Relaxed structures from a DFT study of Mn on Ga's site at the As core of the 30° Shockley partial in GaAs (F-43m)

They can include metastable forms and reference structures, such as a clean host or a free molecule. Learned potentials proposed many of the starting structures, and made any amorphous part.

The defect in the dipole's cell (As288Ga287Mn, net moment 4 μB), relaxed in r2SCAN:
576
Lattice="21.4436 -19.6645 0.9696 20.3312 19.6645 -0.8532 0 0 16.0337" pbc="T T T"
As 12.495 9.408 -0.357
Ga 28.723 10.226 -0.292
As 17.197 6.133 -0.183
As 24.152 6.121 -0.153
Ga 19.517 6.939 -0.151
Ga 26.458 6.935 -0.207
As 19.487 9.391 -0.163
As 26.427 9.387 -0.213
Ga 14.83 10.216 -0.231
Ga 21.802 10.2 -0.159
As 14.854 12.676 -0.203
Ga 24.106 13.46 -0.155
As 21.914 2.85 -0.072
Ga 17.263 3.683 -0.119
Ga 24.219 3.668 -0.098
As 21.798 12.651 -0.123
Ga 17.186 13.487 -0.131
As 24.119 15.908 -0.078
Ga 15.218 0.42 0.041
Ga 22.025 0.398 0.044
As 17.249 15.943 -0.043
Ga 19.58 16.775 -0.018
As 12.974 -0.449 0.112
Ga 26.86 -2.859 0.238
Ga 12.984 -2.909 0.269
As 29.294 -6.938 0.406
As 31.642 -3.585 0.397
Ga 10.725 -6.297 0.46
Ga 31.623 -6.067 0.498
As 10.753 -3.886 0.455
As 8.389 -7.005 0.587
Ga 6.083 -2.952 0.672
Ga 33.999 -2.806 0.864
As 6.183 -0.519 0.853
Ga 3.953 0.409 0.997
As 41.221 -0.427 1.108
Ga 38.932 0.413 1.167
As 4.247 2.858 1.229
As 34.162 -0.364 1.283
Ga 6.621 3.632 1.339
As 6.654 6.111 1.401
Ga 34.489 3.749 1.507
As 34.527 6.191 1.535
As 9.559 -0.573 1.623
Ga 8.99 6.928 1.568
Ga 11.33 10.257 1.621
As 11.429 2.82 1.698
As 32.19 2.996 1.675
As 13.693 6.137 1.725
Ga 29.909 6.998 1.67
As 29.891 9.438 1.689
Ga 13.743 3.68 1.799
Ga 27.68 3.678 1.849
As 27.623 6.135 1.788
Ga 16.021 6.948 1.807
As 16.002 9.404 1.787
As 22.962 9.388 1.841
Ga 18.327 10.213 1.839
Ga 25.272 10.202 1.801
As 25.265 12.653 1.831
As 18.434 2.858 1.91
As 25.383 2.855 1.91
Ga 20.746 3.67 1.92
As 20.681 6.123 1.862
Ga 22.994 6.935 1.852
As 18.338 12.669 1.876
Ga 20.657 13.484 1.892
As 23.218 -0.422 2.047
As 30.042 -0.408 1.955
Ga 11.748 0.395 2.034
Ga 25.519 0.401 2.009
As 20.705 15.94 1.979
Ga 23.019 16.771 1.96
As 16.274 -0.412 2.104
Ga 18.573 0.409 2.065
As 18.733 -16.788 2.214
Ga 21.047 -15.961 2.186
As 21.042 -3.687 2.188
Ga 16.405 -2.865 2.208
Ga 23.355 -2.873 2.192
As 21.11 -13.505 2.259
Ga 16.499 -12.668 2.314
Ga 23.432 -12.691 2.274
As 16.502 -10.218 2.332
As 23.453 -10.233 2.297
Ga 18.812 -9.405 2.292
Ga 25.778 -9.42 2.342
As 18.789 -6.953 2.27
As 25.769 -6.961 2.311
Ga 14.153 -6.151 2.342
Ga 21.101 -6.14 2.258
As 14.111 -3.698 2.292
As 28.051 -3.68 2.286
Ga 30.372 -2.821 2.323
Ga 28.093 -6.136 2.382
Ga 9.535 -2.954 2.363
Ga 32.169 0.655 2.378
As 30.452 -10.258 2.49
Ga 11.875 -9.435 2.461
As 11.858 -6.991 2.484
As 32.793 -6.932 2.538
Ga 7.233 -6.187 2.607
As 7.24 -3.741 2.654
Mn 7.516 0.411 2.741
Ga 35.135 -6.148 2.759
As 35.189 -3.691 2.846
Ga 37.545 -2.889 2.94
As 2.834 -0.43 2.991
Ga 0.55 0.418 3.041
As 37.789 -0.436 3.152
Ga 35.506 0.368 3.248
As 7.849 2.806 3.373
As 35.617 2.857 3.462
Ga 10.179 3.623 3.628
As 10.184 6.1 3.605
Ga 33.38 6.992 3.559
Ga 31.084 3.848 3.689
As 31.051 6.263 3.677
Ga 12.506 6.949 3.705
As 12.502 9.419 3.654
Ga 28.736 10.228 3.712
As 14.927 2.86 3.846
As 28.842 2.861 3.841
As 17.192 6.127 3.827
Ga 26.466 6.948 3.798
As 19.491 9.394 3.845
As 26.433 9.4 3.794
Ga 14.832 10.228 3.779
Ga 21.808 10.209 3.849
As 14.848 12.689 3.809
As 21.918 2.853 3.933
Ga 17.253 3.673 3.894
Ga 24.221 3.67 3.908
As 24.161 6.124 3.853
Ga 19.514 6.938 3.859
As 21.815 12.667 3.884
Ga 17.18 13.491 3.884
Ga 24.128 13.486 3.851
As 24.176 15.946 3.931
Ga 22.06 0.401 4.041
Ga 28.913 0.38 3.98
As 17.232 15.946 3.978
Ga 19.559 16.776 3.998
As 19.765 -0.418 4.06
As 26.627 -0.423 4.057
Ga 15.043 0.414 4.073
As 22.19 -16.786 4.184
Ga 17.579 -15.963 4.235
Ga 24.525 -15.967 4.201
As 17.575 -3.688 4.209
As 24.531 -3.694 4.22
Ga 19.877 -2.869 4.181
As 12.714 -0.428 4.168
As 17.641 -13.504 4.3
As 24.592 -13.508 4.28
Ga 19.952 -12.685 4.269
Ga 26.924 -12.693 4.348
As 19.967 -10.228 4.293
Ga 15.349 -9.409 4.347
Ga 22.284 -9.413 4.295
As 15.326 -6.96 4.331
As 22.266 -6.958 4.272
Ga 17.63 -6.14 4.275
Ga 24.587 -6.148 4.298
Ga 12.928 -2.875 4.281
Ga 26.849 -2.867 4.255
As 13.049 -10.237 4.431
As 26.954 -10.228 4.36
As 29.299 -6.933 4.413
As 31.659 -3.582 4.402
Ga 29.288 -9.407 4.467
Ga 10.663 -6.122 4.468
Ga 31.629 -6.065 4.504
As 10.618 -3.637 4.461
As 8.382 -6.986 4.593
Ga 6.148 -2.859 4.703
As 6.362 -0.388 4.813
Ga 34.039 -2.844 4.857
Ga 32.255 0.65 4.861
Ga 4.054 0.416 4.985
As 41.152 -0.424 5.136
Ga 38.864 0.416 5.208
As 4.257 2.877 5.227
As 34.378 -0.43 5.278
Ga 6.612 3.703 5.296
As 6.649 6.158 5.394
Ga 34.511 3.754 5.485
As 34.536 6.194 5.542
As 32.229 2.976 5.638
Ga 8.994 6.939 5.569
Ga 11.331 10.262 5.63
As 11.392 2.802 5.721
As 13.683 6.121 5.739
Ga 29.904 7.007 5.707
As 29.889 9.445 5.707
Ga 13.727 3.657 5.82
Ga 27.671 3.683 5.827
As 27.618 6.139 5.796
Ga 16.013 6.939 5.816
As 16 9.398 5.793
As 22.961 9.387 5.849
Ga 18.326 10.209 5.846
Ga 25.27 10.199 5.809
As 25.256 12.65 5.844
As 30.243 -0.351 5.949
As 18.439 2.858 5.915
As 25.376 2.854 5.919
Ga 20.75 3.67 5.926
As 20.683 6.123 5.868
Ga 22.995 6.934 5.857
As 18.342 12.665 5.88
Ga 20.661 13.486 5.897
As 16.295 -0.418 6.046
Ga 18.589 0.408 6.035
Ga 25.483 0.4 6.047
As 20.711 15.941 5.978
Ga 23.024 16.78 5.952
As 23.193 -0.425 6.073
As 18.717 -16.786 6.226
Ga 21.034 -15.956 6.196
As 21.039 -3.688 6.202
Ga 16.405 -2.87 6.199
Ga 23.351 -2.875 6.204
Ga 11.613 0.393 6.247
As 21.105 -13.501 6.267
Ga 16.506 -12.665 6.319
Ga 23.427 -12.681 6.281
As 16.505 -10.216 6.344
As 23.453 -10.224 6.303
Ga 18.813 -9.405 6.302
As 18.788 -6.953 6.283
As 25.777 -6.95 6.318
Ga 14.158 -6.157 6.334
Ga 21.1 -6.141 6.27
As 14.112 -3.705 6.265
As 28.075 -3.659 6.291
Ga 30.401 -2.783 6.321
Ga 11.875 -9.436 6.431
Ga 25.78 -9.41 6.352
As 11.859 -6.993 6.417
Ga 28.105 -6.121 6.389
As 30.454 -10.251 6.499
As 32.79 -6.927 6.55
Ga 7.222 -6.197 6.616
Ga 9.518 -2.991 6.596
As 7.217 -3.75 6.691
Ga 35.131 -6.144 6.78
As 35.174 -3.686 6.882
As 2.84 -0.418 6.947
Ga 7.313 0.443 6.943
Ga 37.524 -2.876 6.962
Ga 0.561 0.424 7.011
As 9.496 -0.599 7.232
As 37.704 -0.416 7.208
Ga 35.41 0.446 7.338
As 7.757 2.854 7.322
As 35.6 2.904 7.483
Ga 10.149 3.606 7.64
As 10.157 6.087 7.615
Ga 33.373 6.996 7.563
Ga 31.087 3.728 7.675
As 31.071 6.181 7.673
Ga 12.491 6.938 7.713
As 12.495 9.411 7.661
Ga 28.721 10.229 7.719
As 28.814 2.885 7.839
As 17.199 6.134 7.835
Ga 26.458 6.936 7.809
As 26.426 9.388 7.803
Ga 14.831 10.217 7.786
As 14.855 12.678 7.814
Ga 29 0.44 7.913
As 21.914 2.85 7.944
As 14.951 2.856 7.853
Ga 17.264 3.683 7.899
Ga 24.219 3.669 7.918
As 24.152 6.121 7.863
Ga 19.518 6.941 7.866
As 19.49 9.395 7.854
Ga 21.806 10.207 7.858
As 21.805 12.661 7.894
Ga 17.186 13.488 7.887
Ga 24.114 13.478 7.863
As 24.135 15.932 7.939
As 26.7 -0.411 8.033
As 17.248 15.944 7.974
Ga 19.577 16.778 8.001
As 12.961 -0.453 8.134
As 19.723 -0.417 8.075
Ga 15.209 0.416 8.057
Ga 22.025 0.397 8.059
As 22.191 -16.781 8.184
Ga 24.523 -15.952 8.196
As 17.559 -3.685 8.217
As 24.541 -3.687 8.227
Ga 19.864 -2.868 8.19
Ga 17.579 -15.957 8.251
As 17.64 -13.5 8.312
As 24.59 -13.497 8.284
Ga 19.952 -12.682 8.281
As 19.97 -10.226 8.303
Ga 22.287 -9.411 8.305
As 15.312 -6.958 8.34
As 22.273 -6.956 8.28
Ga 17.619 -6.139 8.284
Ga 24.593 -6.142 8.306
Ga 12.983 -2.914 8.285
Ga 26.861 -2.859 8.255
Ga 26.922 -12.686 8.358
As 13.028 -10.219 8.436
As 26.953 -10.224 8.371
Ga 15.338 -9.41 8.355
As 29.295 -6.933 8.424
As 31.643 -3.583 8.415
Ga 29.286 -9.406 8.476
Ga 10.727 -6.299 8.469
Ga 31.624 -6.064 8.516
As 10.751 -3.889 8.465
As 8.388 -6.998 8.595
Ga 6.096 -2.895 8.723
Ga 34 -2.805 8.881
As 6.131 -0.423 8.886
Ga 3.895 0.445 9.003
As 41.21 -0.424 9.132
Ga 38.925 0.414 9.188
As 4.219 2.887 9.238
As 34.165 -0.363 9.301
Ga 6.582 3.688 9.312
As 6.639 6.146 9.406
Ga 34.49 3.75 9.524
As 34.527 6.192 9.551
Ga 8.984 6.932 9.584
Ga 11.329 10.257 9.639
As 11.429 2.813 9.703
As 32.191 2.996 9.692
As 13.691 6.133 9.741
Ga 29.909 6.995 9.683
As 29.892 9.435 9.698
As 9.576 -0.616 9.763
Ga 13.745 3.677 9.816
As 27.623 6.133 9.804
Ga 16.019 6.947 9.824
As 16.001 9.403 9.804
Ga 25.271 10.2 9.817
As 25.263 12.651 9.846
As 18.436 2.857 9.926
As 25.383 2.854 9.926
Ga 20.747 3.67 9.936
Ga 27.68 3.677 9.865
As 20.681 6.122 9.879
Ga 22.994 6.934 9.869
As 22.962 9.387 9.858
Ga 18.327 10.213 9.856
As 18.339 12.669 9.893
Ga 20.658 13.486 9.91
As 30.043 -0.407 9.972
Ga 25.519 0.401 10.025
As 20.707 15.941 9.995
Ga 23.022 16.773 9.974
As 16.279 -0.416 10.115
As 23.218 -0.423 10.062
Ga 11.762 0.397 10.07
Ga 18.576 0.408 10.079
As 18.729 -16.787 10.232
Ga 21.041 -15.956 10.203
As 21.042 -3.688 10.204
Ga 16.409 -2.868 10.222
Ga 23.355 -2.874 10.209
As 21.107 -13.502 10.277
Ga 16.5 -12.668 10.331
Ga 23.428 -12.685 10.292
As 16.502 -10.218 10.349
As 23.451 -10.228 10.315
Ga 18.812 -9.406 10.309
As 18.789 -6.953 10.287
As 25.768 -6.957 10.33
Ga 21.102 -6.141 10.275
As 14.116 -3.705 10.303
As 28.052 -3.678 10.304
Ga 30.372 -2.82 10.34
Ga 25.775 -9.413 10.363
Ga 14.156 -6.158 10.355
Ga 28.093 -6.134 10.4
Ga 9.553 -3.007 10.398
Ga 32.171 0.656 10.396
As 30.451 -10.256 10.508
Ga 11.877 -9.442 10.472
As 11.862 -7.001 10.491
As 32.793 -6.932 10.556
Ga 7.233 -6.201 10.619
As 7.249 -3.757 10.669
Ga 35.135 -6.148 10.777
Ga 7.493 0.416 10.764
As 35.189 -3.69 10.864
Ga 37.544 -2.888 10.958
As 2.823 -0.428 11.008
Ga 0.543 0.421 11.064
As 37.789 -0.436 11.176
Ga 35.507 0.369 11.27
As 7.8 2.824 11.301
As 35.617 2.858 11.48
Ga 10.175 3.587 11.633
As 10.166 6.073 11.619
Ga 33.379 6.992 11.576
Ga 31.084 3.849 11.706
As 31.05 6.264 11.693
Ga 12.494 6.933 11.72
As 12.495 9.408 11.67
Ga 28.738 10.216 11.724
As 17.191 6.126 11.844
Ga 26.465 6.945 11.814
As 26.432 9.395 11.809
Ga 14.827 10.221 11.796
As 14.846 12.684 11.825
As 14.93 2.856 11.861
As 21.918 2.851 11.95
As 28.841 2.861 11.858
Ga 17.255 3.672 11.91
Ga 24.22 3.668 11.925
As 24.16 6.122 11.869
Ga 19.513 6.937 11.875
As 19.49 9.392 11.861
Ga 21.807 10.207 11.866
As 21.815 12.664 11.9
Ga 17.178 13.488 11.9
Ga 24.129 13.481 11.869
As 24.179 15.939 11.942
Ga 28.912 0.38 11.996
As 17.232 15.944 11.994
Ga 19.56 16.774 12.014
As 19.766 -0.419 12.075
As 26.626 -0.423 12.074
Ga 15.064 0.411 12.088
Ga 22.061 0.4 12.057
As 22.185 -16.783 12.201
Ga 24.515 -15.955 12.219
As 17.576 -3.69 12.225
As 24.53 -3.694 12.239
Ga 19.878 -2.87 12.198
As 12.745 -0.439 12.182
Ga 17.579 -15.963 12.255
As 17.641 -13.504 12.32
As 24.587 -13.5 12.3
Ga 19.952 -12.685 12.29
As 19.966 -10.228 12.313
Ga 22.284 -9.414 12.316
As 15.326 -6.962 12.348
As 22.266 -6.959 12.291
Ga 17.63 -6.142 12.292
Ga 24.587 -6.148 12.319
Ga 12.943 -2.888 12.296
Ga 26.848 -2.867 12.272
Ga 26.92 -12.69 12.37
As 13.048 -10.237 12.448
As 26.953 -10.227 12.381
Ga 15.349 -9.411 12.364
As 29.298 -6.934 12.431
As 31.658 -3.582 12.419
Ga 29.287 -9.407 12.486
Ga 10.674 -6.152 12.482
Ga 31.629 -6.065 12.521
As 10.643 -3.677 12.48
As 8.387 -7.003 12.602
Ga 6.165 -2.907 12.721
As 6.405 -0.445 12.823
Ga 34.039 -2.844 12.874
Ga 32.254 0.652 12.88
Ga 4.087 0.41 12.966
As 41.159 -0.426 13.162
Ga 38.869 0.415 13.232
As 4.254 2.866 13.235
As 34.376 -0.43 13.297
Ga 6.606 3.663 13.312
As 6.653 6.127 13.403
Ga 34.511 3.755 13.504
As 34.535 6.196 13.56
Ga 8.991 6.927 13.587
Ga 11.329 10.257 13.646
As 11.392 2.791 13.733
As 32.227 2.978 13.655
Ga 29.903 7.006 13.724
As 29.889 9.443 13.725
Ga 13.727 3.654 13.832
Ga 27.671 3.682 13.844
As 13.68 6.117 13.754
As 27.618 6.138 13.813
Ga 16.011 6.937 13.832
As 15.998 9.396 13.809
Ga 25.268 10.191 13.825
As 18.44 2.857 13.932
As 25.375 2.854 13.936
Ga 20.751 3.669 13.943
As 20.683 6.121 13.885
Ga 22.994 6.931 13.873
As 22.959 9.382 13.865
Ga 18.325 10.207 13.862
As 25.255 12.639 13.86
As 18.341 12.663 13.897
Ga 20.661 13.483 13.913
As 30.241 -0.351 13.966
As 20.714 15.939 13.992
Ga 23.031 16.773 13.964
As 16.304 -0.419 14.066
As 23.192 -0.424 14.091
Ga 18.595 0.408 14.053
Ga 25.482 0.401 14.064
As 18.719 -16.786 14.246
Ga 21.038 -15.959 14.218
As 21.038 -3.688 14.22
Ga 16.41 -2.871 14.217
Ga 23.35 -2.875 14.222
Ga 11.645 0.384 14.243
As 21.106 -13.503 14.288
Ga 16.505 -12.665 14.338
Ga 23.428 -12.685 14.305
As 23.454 -10.227 14.325
Ga 18.812 -9.405 14.321
As 18.786 -6.952 14.302
As 25.777 -6.955 14.339
Ga 21.099 -6.141 14.288
As 14.118 -3.708 14.287
As 28.074 -3.66 14.308
Ga 30.4 -2.784 14.338
As 16.503 -10.215 14.363
Ga 25.782 -9.416 14.375
As 11.862 -6.999 14.443
Ga 14.16 -6.16 14.353
Ga 28.104 -6.122 14.406
As 30.452 -10.261 14.514
Ga 11.875 -9.441 14.453
As 32.789 -6.932 14.566
Ga 7.23 -6.232 14.63
Ga 9.532 -3.032 14.596
As 7.233 -3.799 14.698
Ga 35.129 -6.147 14.796
As 35.174 -3.688 14.899
Ga 37.524 -2.878 14.978
As 2.889 -0.427 14.953
Ga 0.593 0.417 15.029
Ga 7.355 0.404 14.955
As 9.539 -0.634 15.16
As 37.704 -0.418 15.226
As 7.766 2.825 15.34
Ga 35.409 0.446 15.356
As 35.601 2.904 15.5
As 10.158 6.077 15.631
Ga 33.372 6.997 15.583
Ga 10.156 3.593 15.662
Ga 31.085 3.73 15.693
As 31.07 6.183 15.693
Ga 12.489 6.934 15.729
Ga 28.999 0.44 15.93
As 14.95 2.858 15.869
As 28.813 2.885 15.856
As 19.723 -0.416 16.095
As 26.699 -0.411 16.05
As 22.204 -16.788 16.203
Ga 24.54 -15.971 16.224
As 17.559 -3.684 16.238
As 24.541 -3.687 16.244
Ga 19.864 -2.867 16.209
Ga 17.581 -15.958 16.269
As 17.64 -13.5 16.33
As 24.597 -13.513 16.304
Ga 19.952 -12.683 16.3
As 19.97 -10.227 16.321
Ga 22.287 -9.412 16.324
As 22.272 -6.956 16.298
Ga 17.618 -6.138 16.303
Ga 24.593 -6.142 16.323
Ga 26.935 -12.718 16.379
As 26.958 -10.247 16.391
Ga 15.337 -9.409 16.374
As 15.31 -6.957 16.361
As 13.027 -10.217 16.458
Ga 29.286 -9.413 16.492
